Relaxed structures: SrTlO6I

A uniaxial stress strained SrTlO6I along [1-100]. Positive strain is tensile. Indices refer to the conventional cell of the ordered crystal (P312). The atoms and the rest of the lattice relaxed, so that the only stress is the imposed one.

SrTlO6I (P312), relaxed in SOGGA11 (VASP):
{"group": "P312", "cell": {"a": 5.598, "c": 5.539}, "sites": [["I", "1a", 0, 0, 0], ["O", "6l", 0.0128, 0.2809, 0.8018], ["Sr", "1f", "2/3", "1/3", 0.5], ["Tl", "1c", "1/3", "2/3", 0]]}

SrTlO6I (P312), -1% uniaxial strain along [1-100], relaxed in HSE06 (VASP):
{"group": "C2", "cell": {"a": 5.536, "b": 9.442, "c": 5.251, "beta": 90.25}, "sites": [["I", "2a", 0, 0.6663, 0], ["O", "4c", 0.1315, 0.8091, 0.2057], ["O", "4c", 0.148, 0.5292, 0.2053], ["O", "4c", 0.2241, 0.1612, 0.2061], ["Sr", "2b", 0, 0.3334, 0.5], ["Tl", "2a", 0, 0.0014, 0]]}

SrTlO6I (P312), -1% uniaxial strain along [1-100], relaxed in PBEsol (VASP):
{"group": "C2", "cell": {"a": 5.559, "b": 9.48, "c": 5.21, "beta": 90.26}, "sites": [["I", "2a", 0, 0.6663, 0], ["O", "4c", 0.1332, 0.8101, 0.2116], ["O", "4c", 0.1489, 0.5279, 0.2111], ["O", "4c", 0.222, 0.1615, 0.2123], ["Sr", "2b", 0, 0.3332, 0.5], ["Tl", "2a", 0, 0.0015, 0]]}

SrTlO6I (P312), -1% uniaxial strain along [1-100], relaxed in r2SCAN (VASP):
{"group": "C2", "cell": {"a": 5.562, "b": 9.486, "c": 5.222, "beta": 90.28}, "sites": [["I", "2a", 0, 0.6663, 0], ["O", "4c", 0.1325, 0.8091, 0.2089], ["O", "4c", 0.1478, 0.5288, 0.2084], ["O", "4c", 0.2239, 0.1616, 0.2096], ["Sr", "2b", 0, 0.3332, 0.5], ["Tl", "2a", 0, 0.0015, 0]]}

SrTlO6I (P312), -1% uniaxial strain along [1-100], relaxed in SOGGA11 (VASP):
{"group": "C2", "cell": {"a": 5.628, "b": 9.599, "c": 5.547, "beta": 90.15}, "sites": [["I", "2a", 0, 0.6661, 0], ["O", "4c", 0.1277, 0.8075, 0.1983], ["O", "4c", 0.1467, 0.5312, 0.1978], ["O", "4c", 0.2271, 0.1601, 0.1982], ["Sr", "2b", 0, 0.3349, 0.5], ["Tl", "2a", 0, 0.0012, 0]]}

SrTlO6I (P312), -2% uniaxial strain along [1-100], relaxed in HSE06 (VASP):
{"group": "C2", "cell": {"a": 5.566, "b": 9.347, "c": 5.264, "beta": 90.5}, "sites": [["I", "2a", 0, 0.6659, 0], ["O", "4c", 0.1322, 0.8096, 0.2054], ["O", "4c", 0.1486, 0.5279, 0.2045], ["O", "4c", 0.2264, 0.1614, 0.2064], ["Sr", "2b", 0, 0.3334, 0.5], ["Tl", "2a", 0, 0.003, 0]]}

SrTlO6I (P312), -2% uniaxial strain along [1-100], relaxed in PBEsol (VASP):
{"group": "C2", "cell": {"a": 5.589, "b": 9.384, "c": 5.225, "beta": 90.52}, "sites": [["I", "2a", 0, 0.6659, 0], ["O", "4c", 0.1341, 0.8106, 0.2111], ["O", "4c", 0.1498, 0.5267, 0.2101], ["O", "4c", 0.2246, 0.1616, 0.2129], ["Sr", "2b", 0, 0.3331, 0.5], ["Tl", "2a", 0, 0.0032, 0]]}

SrTlO6I (P312), -2% uniaxial strain along [1-100], relaxed in r2SCAN (VASP):
{"group": "C2", "cell": {"a": 5.593, "b": 9.39, "c": 5.237, "beta": 90.55}, "sites": [["I", "2a", 0, 0.6659, 0], ["O", "4c", 0.1334, 0.8097, 0.2084], ["O", "4c", 0.1487, 0.5275, 0.2075], ["O", "4c", 0.2265, 0.1618, 0.2101], ["Sr", "2b", 0, 0.333, 0.5], ["Tl", "2a", 0, 0.0032, 0]]}

SrTlO6I (P312), -2% uniaxial strain along [1-100], relaxed in SOGGA11 (VASP):
{"group": "C2", "cell": {"a": 5.658, "b": 9.502, "c": 5.558, "beta": 90.29}, "sites": [["I", "2a", 0, 0.6656, 0], ["O", "4c", 0.1278, 0.8079, 0.1982], ["O", "4c", 0.1467, 0.5299, 0.1973], ["O", "4c", 0.2288, 0.16, 0.1982], ["Sr", "2b", 0, 0.3364, 0.5], ["Tl", "2a", 0, 0.0025, 0]]}

SrTlO6I (P312), -3% uniaxial strain along [1-100], relaxed in HSE06 (VASP):
{"group": "C2", "cell": {"a": 5.595, "b": 9.252, "c": 5.279, "beta": 90.75}, "sites": [["I", "2a", 0, 0.6654, 0], ["O", "4c", 0.1331, 0.8101, 0.2049], ["O", "4c", 0.1493, 0.5267, 0.2036], ["O", "4c", 0.2289, 0.1614, 0.2069], ["Sr", "2b", 0, 0.3334, 0.5], ["Tl", "2a", 0, 0.0047, 0]]}

SrTlO6I (P312), -3% uniaxial strain along [1-100], relaxed in PBEsol (VASP):
{"group": "C2", "cell": {"a": 5.619, "b": 9.289, "c": 5.24, "beta": 90.78}, "sites": [["I", "2a", 0, 0.6655, 0], ["O", "4c", 0.1351, 0.8112, 0.2106], ["O", "4c", 0.1507, 0.5254, 0.2091], ["O", "4c", 0.2273, 0.1617, 0.2136], ["Sr", "2b", 0, 0.333, 0.5], ["Tl", "2a", 0, 0.0049, 0]]}

SrTlO6I (P312), -3% uniaxial strain along [1-100], relaxed in r2SCAN (VASP):
{"group": "C2", "cell": {"a": 5.622, "b": 9.294, "c": 5.251, "beta": 90.81}, "sites": [["I", "2a", 0, 0.6655, 0], ["O", "4c", 0.1344, 0.8102, 0.2079], ["O", "4c", 0.1496, 0.5263, 0.2065], ["O", "4c", 0.2292, 0.1618, 0.2108], ["Sr", "2b", 0, 0.3329, 0.5], ["Tl", "2a", 0, 0.0049, 0]]}

SrTlO6I (P312), -3% uniaxial strain along [1-100], relaxed in SOGGA11 (VASP):
{"group": "C2", "cell": {"a": 5.688, "b": 9.406, "c": 5.57, "beta": 90.44}, "sites": [["I", "2a", 0, 0.6651, 0], ["O", "4c", 0.128, 0.8084, 0.1981], ["O", "4c", 0.1467, 0.5284, 0.1967], ["O", "4c", 0.2307, 0.1598, 0.1984], ["Sr", "2b", 0, 0.3378, 0.5], ["Tl", "2a", 0, 0.0039, 0]]}

SrTlO6I (P312), -3% uniaxial strain along [1-100], other dimensions held, relaxed in HSE06 (VASP):
{"group": "C2", "cell": {"a": 5.507, "b": 9.252, "c": 5.238, "beta": 90.0}, "sites": [["I", "2a", 0, 0.3339, 0], ["O", "4c", 0.1332, 0.1901, 0.7936], ["O", "4c", 0.1475, 0.4729, 0.7946], ["O", "4c", 0.2245, 0.8383, 0.7908], ["Sr", "2b", 0, 0.6668, 0.5], ["Tl", "2a", 0, 0.9967, 0]]}

SrTlO6I (P312), -3% uniaxial strain along [1-100], other dimensions held, relaxed in PBEsol (VASP):
{"group": "C2", "cell": {"a": 5.529, "b": 9.289, "c": 5.196, "beta": 90.0}, "sites": [["I", "2a", 0, 0.3338, 0], ["O", "4c", 0.1351, 0.1891, 0.7878], ["O", "4c", 0.1487, 0.474, 0.7888], ["O", "4c", 0.2228, 0.8382, 0.7842], ["Sr", "2b", 0, 0.6671, 0.5], ["Tl", "2a", 0, 0.9966, 0]]}

SrTlO6I (P312), -3% uniaxial strain along [1-100], other dimensions held, relaxed in r2SCAN (VASP):
{"group": "C2", "cell": {"a": 5.532, "b": 9.294, "c": 5.209, "beta": 90.0}, "sites": [["I", "2a", 0, 0.3339, 0], ["O", "4c", 0.1344, 0.19, 0.7906], ["O", "4c", 0.1476, 0.4732, 0.7915], ["O", "4c", 0.2246, 0.838, 0.787], ["Sr", "2b", 0, 0.6671, 0.5], ["Tl", "2a", 0, 0.9966, 0]]}

SrTlO6I (P312), -3% uniaxial strain along [1-100], other dimensions held, relaxed in SOGGA11 (VASP):
{"group": "C2", "cell": {"a": 5.598, "b": 9.406, "c": 5.54, "beta": 90.0}, "sites": [["I", "2a", 0, 0.3342, 0], ["O", "4c", 0.1295, 0.1916, 0.8011], ["O", "4c", 0.1461, 0.4711, 0.8021], ["O", "4c", 0.2271, 0.8393, 0.7996], ["Sr", "2b", 0, 0.6647, 0.5], ["Tl", "2a", 0, 0.9971, 0]]}
